Relaxed structures from a DFT study of Ru on In's site in In3AlAs4 (P-43m)

They can include metastable forms and reference structures, such as a clean host or a free molecule. Learned potentials proposed many of the starting structures, and made any amorphous part.

A periodic cell (Al6As24In17Ru, charge -1), relaxed in DD-RSH-CAM:
48
Lattice="-5.9727 -5.9727 5.9727 -5.9727 5.9727 5.9727 -5.9727 0 -11.9455" pbc="T T T"
In -8.828 0.082 -8.942
As -7.154 1.66 -7.63
As -10.467 -1.38 -7.437
As -10.455 4.471 -7.438
In -9.044 -3.019 -5.956
Al -6.014 0.077 -6.034
In -8.833 2.935 -6.03
Al -11.907 -0.092 -5.883
As -10.726 -4.554 -4.592
As -7.465 -1.38 -4.581
As -10.468 1.435 -4.562
As -4.574 1.43 -4.528
As -13.098 -1.678 -4.312
Ru -11.59 -2.997 -2.971
In -6.038 -2.931 -2.976
In -14.798 -0.117 -3.009
In -2.997 -0.001 -2.993
In -11.939 2.972 -2.994
In -9.069 -0.073 -2.925
In -5.99 2.986 -2.94
As -10.767 -1.418 -1.368
As -4.549 -1.433 -1.412
As -13.392 1.441 -1.403
As -7.44 1.386 -1.421
As -10.538 4.548 -1.409
In -9.053 -2.942 -0.026
Al -5.976 -0.005 0.016
In -8.963 2.988 0.009
Al -11.974 0.09 0.113
As -7.418 -1.445 1.427
As -4.504 1.402 1.413
As -13.398 -1.405 1.483
As -10.507 1.484 1.514
As -7.388 4.519 1.454
In -15.047 0.052 2.945
In -5.934 -2.988 2.979
In -8.959 -0.02 3.026
In -5.945 2.913 2.997
As -7.391 -4.551 4.521
As -13.435 1.44 4.547
As -10.488 -1.46 4.612
As -7.372 1.358 4.607
Al -5.961 5.881 5.874
Al -11.959 0.007 5.979
In -8.969 2.945 5.981
In -8.834 -2.969 6.068
As -10.475 1.362 7.435
As -7.398 4.522 7.376
